Relaxed structures from a DFT study of an adlayer of SiH3 on Si-terminated CoSi2(111)

They can include metastable forms and reference structures, such as a clean host or a free molecule. Learned potentials proposed many of the starting structures, and made any amorphous part.

A slab (Co36H24Si80), relaxed in rev-vdW-DF2 with the first 54 atoms held:
140
Lattice="11.3475 0 0 -5.6737 9.8272 0 0 0 27.5" pbc="T T F"
Si 0 2.184 6
Si 3.783 2.184 6
Si 7.565 2.184 6
Si -1.891 5.46 6
Si 1.891 5.46 6
Si 5.674 5.46 6
Si -3.782 8.735 6
Si 0 8.735 6
Si 3.783 8.735 6
Co 1.891 1.092 6.772
Co 5.674 1.092 6.772
Co 9.456 1.092 6.772
Co 0 4.368 6.772
Co 3.783 4.368 6.772
Co 7.565 4.368 6.772
Co -1.891 7.643 6.772
Co 1.891 7.643 6.772
Co 5.674 7.643 6.772
Si 0 0 7.544
Si 3.783 0 7.544
Si 7.565 0 7.544
Si -1.891 3.276 7.544
Si 1.891 3.276 7.544
Si 5.674 3.276 7.544
Si -3.783 6.552 7.544
Si 0 6.552 7.544
Si 3.783 6.552 7.544
Si 1.891 1.092 9.088
Si 5.674 1.092 9.088
Si 9.456 1.092 9.088
Si 0 4.368 9.088
Si 3.783 4.368 9.088
Si 7.565 4.368 9.088
Si -1.891 7.643 9.088
Si 1.891 7.643 9.088
Si 5.674 7.643 9.088
Co 0 0 9.861
Co 3.783 0 9.861
Co 7.565 0 9.861
Co -1.891 3.276 9.861
Co 1.891 3.276 9.861
Co 5.674 3.276 9.861
Co -3.783 6.552 9.861
Co 0 6.552 9.861
Co 3.783 6.552 9.861
Si 0 2.184 10.633
Si 3.783 2.184 10.633
Si 7.565 2.184 10.633
Si -1.891 5.46 10.633
Si 1.891 5.46 10.633
Si 5.674 5.46 10.633
Si -3.782 8.735 10.633
Si 0 8.735 10.633
Si 3.783 8.735 10.633
Si -0.006 0.018 12.172
Si 3.766 0.007 12.174
Si 7.556 0.002 12.172
Si -1.882 3.296 12.171
Si 1.859 3.294 12.17
Si 5.665 3.286 12.173
Si -0.012 6.534 12.171
Si 7.56 6.55 12.174
Si 3.759 6.557 12.172
Co 3.747 2.21 12.931
Co 7.584 2.201 12.929
Co -0.016 8.71 12.929
Co -0.012 2.208 12.991
Co -1.887 5.459 12.99
Co 1.866 5.456 12.991
Co 5.654 5.468 12.958
Co -3.792 8.735 12.959
Co 3.777 8.747 12.96
Si 5.663 1.098 13.613
Si 1.869 1.099 13.711
Si 9.456 1.104 13.734
Si 3.759 4.385 13.733
Si 7.558 4.382 13.709
Si -1.906 7.637 13.732
Si 1.882 7.644 13.711
Si 5.661 7.651 13.709
Si -0.014 4.375 13.798
Si 3.718 2.229 15.194
Si 7.593 2.216 15.192
Si 5.642 5.471 15.222
Si -3.797 8.739 15.222
Si -0.027 8.696 15.191
Si 3.767 8.756 15.223
Si -0.011 2.22 15.28
Si -1.897 5.452 15.278
Si 1.844 5.47 15.279
Co 5.653 1.105 15.881
Co 1.868 1.077 16.122
Co 7.519 4.394 16.117
Co 1.895 7.67 16.12
Co 9.447 1.097 16.194
Co 3.762 4.394 16.192
Co -1.925 7.652 16.189
Co 5.653 7.655 16.16
Co -0.023 4.38 16.271
Si 3.834 0.05 16.491
Si 7.476 0.056 16.493
Si 5.649 3.207 16.491
Si 11.334 0.004 16.595
Si 3.766 6.572 16.593
Si 7.536 6.562 16.59
Si 1.892 3.282 16.767
Si 9.418 3.272 16.766
Si -0.025 6.586 16.765
Si 2.1 1.267 18.345
Si 7.566 4.101 18.342
Si 1.615 7.777 18.343
H 2.039 2.961 18.426
H 9.065 3.312 18.424
H 0.18 6.87 18.421
Si 9.177 0.699 18.467
Si 4.238 4.361 18.465
Si 5.649 7.655 18.486
Si -2.137 8.08 18.463
Si -0.023 4.38 18.615
H 5.588 5.019 18.757
H -3.382 8.917 18.756
H 3.392 9.028 18.758
H 3.419 1.258 19.039
H 6.902 2.961 19.037
H 0.957 8.917 19.043
H 7.895 1.172 19.085
H 4.476 3.014 19.079
H 6.754 6.878 19.138
H 4.419 7.087 19.131
H -1.089 8.963 19.074
H 5.769 9.004 19.134
H -0.174 3.023 19.226
H 1.228 4.925 19.229
H -1.121 5.188 19.234
H 1.038 1.094 19.371
H 10.232 1.172 19.415
H 3.296 5.033 19.412
H 7.947 5.108 19.367
H -2.242 6.93 19.411
H 2.292 6.937 19.367

A slab (Co36H24Si80), relaxed in rev-vdW-DF2 with the first 54 atoms held:
140
Lattice="11.3475 0 0 -5.6737 9.8272 0 0 0 27.5" pbc="T T F"
Si 0 2.184 6
Si 3.783 2.184 6
Si 7.565 2.184 6
Si -1.891 5.46 6
Si 1.891 5.46 6
Si 5.674 5.46 6
Si -3.782 8.735 6
Si 0 8.735 6
Si 3.783 8.735 6
Co 1.891 1.092 6.772
Co 5.674 1.092 6.772
Co 9.456 1.092 6.772
Co 0 4.368 6.772
Co 3.783 4.368 6.772
Co 7.565 4.368 6.772
Co -1.891 7.643 6.772
Co 1.891 7.643 6.772
Co 5.674 7.643 6.772
Si 0 0 7.544
Si 3.783 0 7.544
Si 7.565 0 7.544
Si -1.891 3.276 7.544
Si 1.891 3.276 7.544
Si 5.674 3.276 7.544
Si -3.783 6.552 7.544
Si 0 6.552 7.544
Si 3.783 6.552 7.544
Si 1.891 1.092 9.088
Si 5.674 1.092 9.088
Si 9.456 1.092 9.088
Si 0 4.368 9.088
Si 3.783 4.368 9.088
Si 7.565 4.368 9.088
Si -1.891 7.643 9.088
Si 1.891 7.643 9.088
Si 5.674 7.643 9.088
Co 0 0 9.861
Co 3.783 0 9.861
Co 7.565 0 9.861
Co -1.891 3.276 9.861
Co 1.891 3.276 9.861
Co 5.674 3.276 9.861
Co -3.783 6.552 9.861
Co 0 6.552 9.861
Co 3.783 6.552 9.861
Si 0 2.184 10.633
Si 3.783 2.184 10.633
Si 7.565 2.184 10.633
Si -1.891 5.46 10.633
Si 1.891 5.46 10.633
Si 5.674 5.46 10.633
Si -3.782 8.735 10.633
Si 0 8.735 10.633
Si 3.783 8.735 10.633
Si 3.776 0.022 12.188
Si 7.56 0.004 12.187
Si 1.89 3.286 12.183
Si 5.68 3.27 12.187
Si 9.452 3.269 12.18
Si 0.001 6.574 12.177
Si 3.799 6.553 12.178
Si 7.555 6.559 12.176
Si 5.663 9.804 12.179
Co -0.002 2.151 12.924
Co -1.895 5.476 12.92
Co 1.905 5.492 12.93
Co 3.774 2.21 12.971
Co 7.574 2.181 12.98
Co 5.681 5.45 12.964
Co -3.786 8.743 12.962
Co 3.773 8.721 12.962
Co -0.011 8.757 12.958
Si 0.004 4.363 13.62
Si 1.899 1.094 13.737
Si 5.663 1.116 13.733
Si 9.453 1.075 13.735
Si 3.775 4.391 13.748
Si 7.577 4.37 13.72
Si 5.671 7.637 13.723
Si -1.896 7.65 13.724
Si 1.868 7.662 13.744
Si -0.007 2.136 15.183
Si 5.673 5.446 15.241
Si -1.879 5.47 15.185
Si 1.863 5.514 15.205
Si -3.791 8.735 15.238
Si 3.751 8.695 15.24
Si -0.056 8.769 15.238
Si 3.766 2.246 15.264
Si 7.582 2.213 15.281
Co 0.017 4.332 15.873
Co 9.483 1.022 16.126
Co 1.895 1.11 16.136
Co 5.644 1.16 16.089
Co 3.758 4.442 16.147
Co 7.643 4.382 16.091
Co 5.669 7.608 16.098
Co -1.874 7.659 16.111
Co 1.817 7.686 16.153
Si 7.488 0.05 16.623
Si -1.771 3.213 16.645
Si 1.839 3.303 16.574
Si 5.72 3.385 16.742
Si -0.056 6.406 16.685
Si 7.573 6.528 16.655
Si 3.711 6.626 16.722
Si -1.899 9.818 16.712
Si 5.696 9.751 16.661
Si 5.133 1.445 18.248
Si 8.293 4.595 18.233
Si 9.208 0.612 18.309
Si 1.291 1.295 18.295
H -1.9 3.297 18.272
H 5.819 3.273 18.309
Si 3.132 4.517 18.317
Si 5.677 7.029 18.267
Si -2.576 7.734 18.269
Si 1.209 7.751 18.312
H 4.042 0.055 18.355
H 7.606 0.266 18.361
H 2.082 3.281 18.445
H 0.143 6.483 18.419
H 3.922 6.803 18.366
H -5.419 9.803 18.37
H 0.16 2.197 18.713
H 3.923 2.188 18.696
H -1.841 5.363 18.656
H 5.76 5.603 18.72
H -3.571 8.767 18.689
H 2.04 5.438 18.759
H 0.164 8.726 18.758
H 3.86 9.114 18.924
H 9.142 1.598 19.432
H 2.087 0.964 19.514
H 5.961 1.13 19.451
H 7.551 4.153 19.456
H 4 4.282 19.511
H -1.82 7.385 19.508
H 2.071 7.499 19.505
H 5.726 7.896 19.48

A slab (Co36H24Si80), relaxed in rev-vdW-DF2 with the first 54 atoms held:
140
Lattice="11.3475 0 0 -5.6737 9.8272 0 0 0 27.5" pbc="T T F"
Si 0 2.184 6
Si 3.783 2.184 6
Si 7.565 2.184 6
Si -1.891 5.46 6
Si 1.891 5.46 6
Si 5.674 5.46 6
Si -3.782 8.735 6
Si 0 8.735 6
Si 3.783 8.735 6
Co 1.891 1.092 6.772
Co 5.674 1.092 6.772
Co 9.456 1.092 6.772
Co 0 4.368 6.772
Co 3.783 4.368 6.772
Co 7.565 4.368 6.772
Co -1.891 7.643 6.772
Co 1.891 7.643 6.772
Co 5.674 7.643 6.772
Si 0 0 7.544
Si 3.783 0 7.544
Si 7.565 0 7.544
Si -1.891 3.276 7.544
Si 1.891 3.276 7.544
Si 5.674 3.276 7.544
Si -3.783 6.552 7.544
Si 0 6.552 7.544
Si 3.783 6.552 7.544
Si 1.891 1.092 9.088
Si 5.674 1.092 9.088
Si 9.456 1.092 9.088
Si 0 4.368 9.088
Si 3.783 4.368 9.088
Si 7.565 4.368 9.088
Si -1.891 7.643 9.088
Si 1.891 7.643 9.088
Si 5.674 7.643 9.088
Co 0 0 9.861
Co 3.783 0 9.861
Co 7.565 0 9.861
Co -1.891 3.276 9.861
Co 1.891 3.276 9.861
Co 5.674 3.276 9.861
Co -3.783 6.552 9.861
Co 0 6.552 9.861
Co 3.783 6.552 9.861
Si 0 2.184 10.633
Si 3.783 2.184 10.633
Si 7.565 2.184 10.633
Si -1.891 5.46 10.633
Si 1.891 5.46 10.633
Si 5.674 5.46 10.633
Si -3.782 8.735 10.633
Si 0 8.735 10.633
Si 3.783 8.735 10.633
Si 3.776 0.02 12.18
Si 7.551 0.005 12.183
Si 1.89 3.287 12.173
Si 5.671 3.279 12.181
Si 9.437 3.265 12.177
Si -0.014 6.571 12.176
Si 3.789 6.567 12.171
Si 7.541 6.564 12.168
Si 5.663 9.811 12.172
Co -0.01 2.158 12.921
Co -1.918 5.465 12.922
Co 1.898 5.496 12.927
Co 3.782 2.207 12.975
Co 7.553 2.18 12.993
Co 5.661 5.46 12.97
Co -3.787 8.748 12.967
Co 3.775 8.736 12.974
Co -0.019 8.75 12.977
Si -0.005 4.368 13.61
Si 1.893 1.102 13.716
Si 9.447 1.09 13.734
Si 3.762 4.391 13.735
Si 7.552 4.369 13.724
Si -1.905 7.641 13.716
Si 5.668 7.65 13.727
Si 1.875 7.664 13.734
Si 5.659 1.102 13.757
Si -0.008 2.148 15.173
Si 3.783 2.236 15.248
Si -1.898 5.433 15.178
Si 1.862 5.519 15.188
Si 5.631 5.468 15.235
Si 3.768 8.726 15.249
Si -3.789 8.766 15.237
Si 7.564 2.2 15.281
Si -0.049 8.731 15.252
Co 0.005 4.351 15.876
Co 1.913 1.126 16.13
Co 9.488 1.082 16.146
Co 7.57 4.37 16.142
Co -1.901 7.608 16.13
Co 5.681 7.64 16.146
Co 5.638 1.11 16.177
Co 3.743 4.424 16.174
Co 1.857 7.677 16.153
Si 1.827 3.321 16.469
Si 7.563 6.538 16.504
Si 7.53 0.034 16.622
Si -1.786 3.281 16.649
Si 5.654 3.355 16.692
Si -0.036 6.423 16.668
Si 3.728 6.592 16.703
Si -5.642 9.801 16.68
Si -1.906 9.825 16.671
H 0.287 0.039 18.344
H 7.674 0.169 18.35
Si 9.229 0.67 18.315
Si 1.372 1.353 18.304
H -1.834 3.536 18.345
Si 8.122 4.446 18.306
Si 5.564 7.147 18.328
Si 1.278 7.736 18.302
Si -2.266 7.933 18.31
Si 5.426 1.556 18.353
H 5.664 3.203 18.373
Si 3.127 4.384 18.415
H 0.2 6.473 18.406
H -1.976 9.531 18.43
H 3.988 6.717 18.463
H 0.256 8.758 18.729
H 0.259 2.243 18.783
H 2.043 5.325 18.843
H 2.454 3.072 18.9
H 6.063 5.827 18.869
H -3.655 8.109 18.873
H -2.481 5.575 18.969
H 3.936 9.2 18.952
H 4.131 1.727 19.073
H 6.441 1.309 19.423
H 9.094 1.658 19.429
H 7.438 3.724 19.422
H 2.092 0.799 19.491
H 4.208 4.481 19.45
H -1.464 7.491 19.486
H 2.116 7.484 19.512
H 5.579 8.073 19.498

A slab (Co36H27Si81), relaxed in rev-vdW-DF2 with the first 54 atoms held:
144
Lattice="11.3475 0 0 -5.6737 9.8272 0 0 0 27.5" pbc="T T F"
Si 0 2.184 6
Si 3.783 2.184 6
Si 7.565 2.184 6
Si -1.891 5.46 6
Si 1.891 5.46 6
Si 5.674 5.46 6
Si -3.782 8.735 6
Si 0 8.735 6
Si 3.783 8.735 6
Co 1.891 1.092 6.772
Co 5.674 1.092 6.772
Co 9.456 1.092 6.772
Co 0 4.368 6.772
Co 3.783 4.368 6.772
Co 7.565 4.368 6.772
Co -1.891 7.643 6.772
Co 1.891 7.643 6.772
Co 5.674 7.643 6.772
Si 0 0 7.544
Si 3.783 0 7.544
Si 7.565 0 7.544
Si -1.891 3.276 7.544
Si 1.891 3.276 7.544
Si 5.674 3.276 7.544
Si -3.783 6.552 7.544
Si 0 6.552 7.544
Si 3.783 6.552 7.544
Si 1.891 1.092 9.088
Si 5.674 1.092 9.088
Si 9.456 1.092 9.088
Si 0 4.368 9.088
Si 3.783 4.368 9.088
Si 7.565 4.368 9.088
Si -1.891 7.643 9.088
Si 1.891 7.643 9.088
Si 5.674 7.643 9.088
Co 0 0 9.861
Co 3.783 0 9.861
Co 7.565 0 9.861
Co -1.891 3.276 9.861
Co 1.891 3.276 9.861
Co 5.674 3.276 9.861
Co -3.783 6.552 9.861
Co 0 6.552 9.861
Co 3.783 6.552 9.861
Si 0 2.184 10.633
Si 3.783 2.184 10.633
Si 7.565 2.184 10.633
Si -1.891 5.46 10.633
Si 1.891 5.46 10.633
Si 5.674 5.46 10.633
Si -3.782 8.735 10.633
Si 0 8.735 10.633
Si 3.783 8.735 10.633
Si 3.78 0.004 12.175
Si 7.547 0.008 12.17
Si 11.328 0.006 12.167
Si 1.872 3.281 12.167
Si 5.671 3.28 12.175
Si 9.438 3.283 12.17
Si -3.785 6.556 12.175
Si -0.018 6.559 12.17
Si 3.763 6.557 12.167
Co -0.024 2.192 12.96
Co 3.775 2.195 12.953
Co 7.559 2.188 12.975
Co -1.898 5.464 12.975
Co 1.867 5.467 12.96
Co 5.667 5.471 12.953
Co -3.79 8.747 12.953
Co -0.007 8.74 12.975
Co 3.759 8.743 12.96
Si 1.88 1.104 13.692
Si 5.664 1.096 13.723
Si 9.436 1.095 13.724
Si -0.02 4.371 13.724
Si 3.771 4.38 13.692
Si 7.555 4.372 13.723
Si -1.901 7.647 13.723
Si 1.871 7.647 13.724
Si 5.663 7.656 13.692
Si -0.047 2.194 15.21
Si 3.785 2.192 15.207
Si 7.558 2.176 15.248
Si -1.899 5.452 15.248
Si 1.844 5.47 15.21
Si 5.676 5.467 15.207
Si -3.78 8.743 15.207
Si -0.007 8.728 15.248
Si 3.735 8.745 15.21
Co 1.844 1.112 16.106
Co 5.629 1.092 16.125
Co 3.735 4.388 16.106
Co 7.521 4.368 16.125
Co -1.936 7.644 16.125
Co 5.626 7.664 16.106
Co 9.415 1.058 16.186
Co -0.042 4.334 16.185
Co 1.85 7.609 16.186
Si 1.872 3.274 16.499
Si 3.763 6.55 16.499
Si 5.654 9.825 16.499
Si 5.637 3.267 16.638
Si 7.528 6.543 16.638
Si -1.928 9.819 16.638
Si 9.419 3.225 16.683
Si -0.037 6.5 16.683
Si 1.854 9.776 16.683
H 3.501 0.047 18.341
Si 6.171 1.228 18.291
Si 2.37 1.306 18.277
H 5.393 3.323 18.341
Si 8.062 4.503 18.291
Si 4.261 4.582 18.277
H 7.284 6.599 18.341
Si -1.395 7.779 18.291
Si 6.152 7.858 18.277
H 7.266 0.002 18.407
Si 9.999 1.058 18.418
H 9.158 3.277 18.406
Si 0.542 4.333 18.417
H -0.299 6.553 18.406
Si 2.434 7.609 18.418
H 3.488 2.195 18.703
H 7.239 2.171 18.728
H -2.217 5.447 18.727
H 5.38 5.471 18.703
H -4.077 8.747 18.703
H -0.326 8.722 18.728
H -0.367 2.119 18.799
H 1.524 5.393 18.8
H 3.415 8.67 18.799
H 1.448 3.148 18.864
H 3.341 6.425 18.866
H 5.231 9.701 18.868
H 1.633 0.885 19.5
H 5.34 0.941 19.497
H 8.969 1.044 19.5
H 3.525 4.16 19.5
H 7.232 4.217 19.497
H -0.487 4.319 19.5
H 5.415 7.436 19.5
H -2.225 7.492 19.497
H 1.404 7.595 19.5

A slab (Co36H27Si81), relaxed in rev-vdW-DF2 with the first 54 atoms held:
144
Lattice="11.3475 0 0 -5.6737 9.8272 0 0 0 27.5" pbc="T T F"
Si 0 2.184 6
Si 3.783 2.184 6
Si 7.565 2.184 6
Si -1.891 5.46 6
Si 1.891 5.46 6
Si 5.674 5.46 6
Si -3.782 8.735 6
Si 0 8.735 6
Si 3.783 8.735 6
Co 1.891 1.092 6.772
Co 5.674 1.092 6.772
Co 9.456 1.092 6.772
Co 0 4.368 6.772
Co 3.783 4.368 6.772
Co 7.565 4.368 6.772
Co -1.891 7.643 6.772
Co 1.891 7.643 6.772
Co 5.674 7.643 6.772
Si 0 0 7.544
Si 3.783 0 7.544
Si 7.565 0 7.544
Si -1.891 3.276 7.544
Si 1.891 3.276 7.544
Si 5.674 3.276 7.544
Si -3.783 6.552 7.544
Si 0 6.552 7.544
Si 3.783 6.552 7.544
Si 1.891 1.092 9.088
Si 5.674 1.092 9.088
Si 9.456 1.092 9.088
Si 0 4.368 9.088
Si 3.783 4.368 9.088
Si 7.565 4.368 9.088
Si -1.891 7.643 9.088
Si 1.891 7.643 9.088
Si 5.674 7.643 9.088
Co 0 0 9.861
Co 3.783 0 9.861
Co 7.565 0 9.861
Co -1.891 3.276 9.861
Co 1.891 3.276 9.861
Co 5.674 3.276 9.861
Co -3.783 6.552 9.861
Co 0 6.552 9.861
Co 3.783 6.552 9.861
Si 0 2.184 10.633
Si 3.783 2.184 10.633
Si 7.565 2.184 10.633
Si -1.891 5.46 10.633
Si 1.891 5.46 10.633
Si 5.674 5.46 10.633
Si -3.782 8.735 10.633
Si 0 8.735 10.633
Si 3.783 8.735 10.633
Si 3.772 0.004 12.173
Si 7.554 0.004 12.173
Si 11.337 0.004 12.173
Si 1.881 3.28 12.173
Si 5.663 3.28 12.173
Si 9.445 3.28 12.173
Si -0.011 6.556 12.173
Si 3.772 6.556 12.173
Si 7.554 6.556 12.173
Co -0.009 2.191 12.961
Co 3.773 2.19 12.961
Co 7.556 2.19 12.962
Co -1.901 5.466 12.961
Co 1.882 5.466 12.962
Co 5.664 5.466 12.961
Co -3.792 8.742 12.962
Co -0.01 8.742 12.961
Co 3.773 8.742 12.962
Si 1.88 1.097 13.714
Si 5.663 1.097 13.714
Si 9.445 1.097 13.714
Si -0.011 4.372 13.714
Si 3.771 4.372 13.714
Si 7.553 4.372 13.714
Si -1.902 7.648 13.714
Si 1.88 7.648 13.714
Si 5.662 7.648 13.714
Si -0.016 2.183 15.219
Si 3.766 2.183 15.219
Si 7.549 2.183 15.219
Si -1.908 5.458 15.219
Si 1.875 5.459 15.219
Si 5.657 5.459 15.218
Si -3.798 8.734 15.219
Si -0.016 8.734 15.219
Si 3.766 8.734 15.219
Co 1.845 1.082 16.131
Co 5.628 1.081 16.131
Co 9.411 1.082 16.132
Co -0.046 4.358 16.131
Co 3.737 4.357 16.131
Co 7.518 4.357 16.131
Co -1.937 7.633 16.131
Co 1.845 7.633 16.132
Co 5.628 7.633 16.131
Si 1.861 3.249 16.624
Si 5.643 3.248 16.624
Si 9.426 3.248 16.624
Si -0.03 6.524 16.623
Si 3.752 6.524 16.624
Si 7.535 6.524 16.624
Si -1.921 9.799 16.625
Si 1.862 9.8 16.623
Si 5.644 9.8 16.623
Si 2.413 1.228 18.288
Si 6.195 1.227 18.289
Si 9.979 1.226 18.29
Si 0.521 4.503 18.289
Si 4.304 4.503 18.289
Si 8.086 4.503 18.289
Si -1.37 7.777 18.29
Si 2.412 7.779 18.289
Si 6.195 7.78 18.288
H 1.619 3.26 18.4
H 5.401 3.259 18.401
H 9.183 3.26 18.401
H -0.273 6.535 18.402
H 3.509 6.535 18.4
H 7.293 6.536 18.4
H -2.163 9.812 18.399
H 1.62 9.813 18.401
H 5.402 9.811 18.401
H -0.274 2.149 18.717
H 3.51 2.149 18.714
H 7.29 2.15 18.716
H -2.166 5.425 18.716
H 1.617 5.425 18.716
H 5.4 5.425 18.716
H -4.056 8.701 18.716
H -0.276 8.7 18.718
H 3.508 8.7 18.717
H 1.606 0.933 19.509
H 5.386 0.931 19.508
H 9.17 0.931 19.509
H -0.289 4.209 19.507
H 3.494 4.21 19.508
H 7.277 4.211 19.509
H -2.18 7.483 19.509
H 1.603 7.484 19.509
H 5.386 7.484 19.507

A slab (Co36H27Si81), relaxed in rev-vdW-DF2 with the first 54 atoms held:
144
Lattice="11.3475 0 0 -5.6737 9.8272 0 0 0 27.5" pbc="T T F"
Si 0 2.184 6
Si 3.783 2.184 6
Si 7.565 2.184 6
Si -1.891 5.46 6
Si 1.891 5.46 6
Si 5.674 5.46 6
Si -3.782 8.735 6
Si 0 8.735 6
Si 3.783 8.735 6
Co 1.891 1.092 6.772
Co 5.674 1.092 6.772
Co 9.456 1.092 6.772
Co 0 4.368 6.772
Co 3.783 4.368 6.772
Co 7.565 4.368 6.772
Co -1.891 7.643 6.772
Co 1.891 7.643 6.772
Co 5.674 7.643 6.772
Si 0 0 7.544
Si 3.783 0 7.544
Si 7.565 0 7.544
Si -1.891 3.276 7.544
Si 1.891 3.276 7.544
Si 5.674 3.276 7.544
Si -3.783 6.552 7.544
Si 0 6.552 7.544
Si 3.783 6.552 7.544
Si 1.891 1.092 9.088
Si 5.674 1.092 9.088
Si 9.456 1.092 9.088
Si 0 4.368 9.088
Si 3.783 4.368 9.088
Si 7.565 4.368 9.088
Si -1.891 7.643 9.088
Si 1.891 7.643 9.088
Si 5.674 7.643 9.088
Co 0 0 9.861
Co 3.783 0 9.861
Co 7.565 0 9.861
Co -1.891 3.276 9.861
Co 1.891 3.276 9.861
Co 5.674 3.276 9.861
Co -3.783 6.552 9.861
Co 0 6.552 9.861
Co 3.783 6.552 9.861
Si 0 2.184 10.633
Si 3.783 2.184 10.633
Si 7.565 2.184 10.633
Si -1.891 5.46 10.633
Si 1.891 5.46 10.633
Si 5.674 5.46 10.633
Si -3.782 8.735 10.633
Si 0 8.735 10.633
Si 3.783 8.735 10.633
Si 0 0.017 12.17
Si 3.766 0.009 12.176
Si 7.555 0.009 12.169
Si -1.889 3.275 12.171
Si 1.882 3.286 12.174
Si 5.647 3.297 12.173
Si -0.012 6.542 12.171
Si 7.555 6.549 12.165
Si 3.759 6.56 12.163
Co 7.547 2.213 12.939
Co -0.02 8.725 12.946
Co 0.007 2.195 12.985
Co 3.767 2.196 12.974
Co -1.893 5.443 12.968
Co 1.873 5.459 12.978
Co 5.643 5.479 12.967
Co -3.794 8.737 12.962
Co 3.788 8.749 12.954
Si 1.884 1.091 13.736
Si 5.665 1.093 13.68
Si 9.443 1.119 13.689
Si 3.761 4.375 13.738
Si 7.542 4.391 13.704
Si -1.908 7.629 13.698
Si 1.888 7.649 13.685
Si 5.666 7.657 13.719
Si -0.008 4.369 13.764
Si 3.762 2.207 15.243
Si 7.531 2.255 15.194
Si -1.908 5.425 15.236
Si 5.621 5.496 15.224
Si -3.799 8.731 15.219
Si -0.042 8.703 15.199
Si 3.815 8.764 15.209
Si 0.012 2.193 15.264
Si 1.862 5.468 15.251
Co 5.669 1.071 16.064
Co 9.401 1.167 16.07
Co 7.488 4.414 16.125
Co -1.918 7.584 16.104
Co 1.914 7.672 16.083
Co 1.902 1.044 16.156
Co -0.007 4.365 16.228
Co 3.751 4.38 16.192
Co 5.646 7.683 16.231
Si 7.561 0.016 16.406
Si 5.638 3.278 16.634
Si 3.762 6.571 16.585
Si 7.514 6.575 16.552
Si -1.853 9.807 16.602
Si 11.316 0.045 16.662
Si 1.884 3.272 16.699
Si 9.421 3.309 16.682
Si -0.007 6.55 16.663
Si 6.051 1.374 18.231
H 11.022 0.263 18.319
Si 9.482 0.76 18.252
H 5.712 2.969 18.326
Si 7.883 4.499 18.32
Si 1.507 7.817 18.259
Si -2.16 8 18.288
H -1.565 9.517 18.283
Si 2.071 1.371 18.355
H 1.933 2.995 18.391
H 9.165 3.466 18.39
H 0.218 6.812 18.352
Si 3.99 4.615 18.499
Si 0.075 4.395 18.568
Si 5.705 7.549 18.587
H 7.442 1.606 18.78
H 5.382 5.048 18.831
H 0.699 8.961 18.83
H -2.725 5.645 18.928
H -3.423 8.553 18.86
H 3.3 9.297 18.851
H 3.363 1.431 19.088
H 1.376 4.873 19.126
H -0.133 3.052 19.201
H 3.158 5.608 19.234
H 6.646 6.566 19.229
H 4.388 7.261 19.235
H 3.822 3.38 19.324
H -0.891 5.269 19.296
H 6.105 8.786 19.328
H 5.258 1 19.437
H 1.059 1.083 19.41
H 9.631 1.681 19.414
H 2.224 7.263 19.438
H -1.358 7.513 19.448
H 7.177 3.857 19.465
